Relaxed surfaces of Y5BS4 (C2/m)

Miller indices refer to the conventional cell with roughly a = 12.9 Å, b = 3.9 Å, c = 9.5 Å, beta = 119.5°. A slab's termination, or an adsorbate's site, needn't be the most stable one. Unless it was free, the lattice is the bulk crystal's, which may come from another functional.

A (31-2) slab (4 B, 16 S and 20 Y atoms), relaxed in r2SCAN:
40
Lattice="8.7391 0 0 0.006 8.7218 0 0 0 23.8614" pbc="T T F"
S 5.211 1.716 7.659
S 1.788 3.515 7.683
S 6.988 5.21 7.69
S 3.552 6.949 7.702
Y 2.425 0.782 7.891
Y 4.406 4.335 7.945
Y 0.809 6.267 7.917
Y 6.345 7.909 7.879
B 0.036 8.659 7.926
Y 7.92 2.491 8.052
Y 8.699 0.12 10.46
Y 5.446 1.793 10.537
B 7.883 2.597 10.547
S 2.712 0.855 10.551
Y 1.575 3.401 10.571
S 4.325 4.321 10.559
S 0.9 6.112 10.578
Y 3.514 6.944 10.559
S 6.113 7.782 10.563
Y 7.06 5.059 10.671
Y 7.834 2.711 13.191
Y 2.641 0.827 13.303
S 5.255 1.658 13.284
S 1.83 3.449 13.302
Y 4.579 4.369 13.291
B 7.011 5.173 13.315
Y 0.708 5.977 13.324
S 3.442 6.915 13.31
S 0.048 8.71 13.298
Y 6.195 7.65 13.402
Y 6.974 5.279 15.809
Y 5.346 1.503 15.944
Y 1.749 3.435 15.916
B 6.125 7.833 15.936
Y 3.73 6.988 15.97
Y 8.554 8.583 15.982
S 2.603 0.821 16.16
S 7.906 2.56 16.172
S 4.367 4.256 16.178
S 0.944 6.055 16.202

A (101) slab (4 B, 16 S and 20 Y atoms), relaxed in r2SCAN:
40
Lattice="3.8803 0 0 0 19.603 0 0 0 23.9997" pbc="T T F"
S 1.94 5.87 7.721
S 1.94 9.856 7.741
S 1.94 17.666 7.741
S 1.94 1.985 7.762
Y 0 12.002 7.911
Y 0 15.457 7.891
Y 0 0.043 8.037
Y 0 3.924 8.022
B 1.94 13.751 8.044
Y 0 7.883 8.137
Y 1.94 13.732 10.45
S 0 3.967 10.626
Y 1.94 6.112 10.638
B 0 7.843 10.584
Y 1.94 9.618 10.61
Y 1.94 17.713 10.572
S 0 0.021 10.667
Y 1.94 1.947 10.728
S 0 11.734 10.652
S 0 15.734 10.665
Y 0 7.867 13.272
S 1.94 9.793 13.332
S 1.94 13.683 13.334
S 1.94 17.683 13.348
Y 0 0.196 13.389
B 1.94 1.971 13.416
Y 0 3.702 13.362
S 1.94 5.847 13.373
Y 0 11.704 13.427
Y 0 15.685 13.55
Y 1.94 1.931 15.862
Y 1.94 5.89 15.978
Y 1.94 9.771 15.963
B 0 15.666 15.956
Y 1.94 13.96 16.109
Y 1.94 17.415 16.089
S 0 7.829 16.237
S 0 3.944 16.278
S 0 11.751 16.259
S 0 19.561 16.259

A (201) slab (3 B, 12 S and 15 Y atoms), relaxed in r2SCAN with the first 10 atoms held:
30
Lattice="3.8803 0 0 1.9401 14.0001 0 0 0 26.5238" pbc="T T F"
Y 3.88 5.285 11.52
B 1.94 3.566 11.874
Y 3.88 1.846 12.228
S 3.88 13.751 12.613
Y 1.94 11.84 13.235
S 3.88 9.857 13.36
Y 1.94 7.957 13.809
S 3.88 6.057 14.257
Y 1.94 4.075 14.382
S 3.88 2.163 15.004
Y 1.94 10.341 7.753
B 3.88 8.808 8.212
Y 1.94 7.036 8.458
S 3.88 4.954 8.664
S 3.88 1.109 9.436
Y 1.94 3.11 9.439
Y 3.88 13.237 9.934
S 1.94 11.302 10.388
Y 3.88 9.301 10.602
S 1.94 7.364 11.149
Y 1.94 0.075 15.382
B 1.94 12.367 15.738
Y 3.88 10.605 16.2
S 1.94 8.468 16.549
Y 3.88 6.555 16.822
S 1.94 4.702 17.376
Y 3.88 2.781 17.533
S 1.94 0.954 18.179
Y 1.94 12.828 18.25
S 3.88 11.177 18.84

A (001) slab (2 B, 8 S and 10 Y atoms), relaxed in r2SCAN with the first 8 atoms held:
20
Lattice="3.8803 0 0 -1.9401 6.4956 0 0 0 30.8994" pbc="T T F"
Y 1.94 5.41 12.285
S 1.94 0.582 13.366
Y 0 2.375 14.138
S 1.94 4.167 14.909
Y 0 5.834 15.99
S 0 1.245 16.629
Y 1.94 3.157 17.568
B 0 4.749 18.308
Y 0 1.154 7.775
S 1.94 3.014 8.25
Y 0 4.896 9.194
B 0 0.024 9.959
Y 1.94 1.612 10.733
S 0 3.525 11.627
Y 1.94 6.339 19.047
S 1.94 1.776 19.962
Y 0 3.666 20.71
S 1.94 5.377 21.712
Y 1.94 0.753 22.406
S 0 2.31 23.163
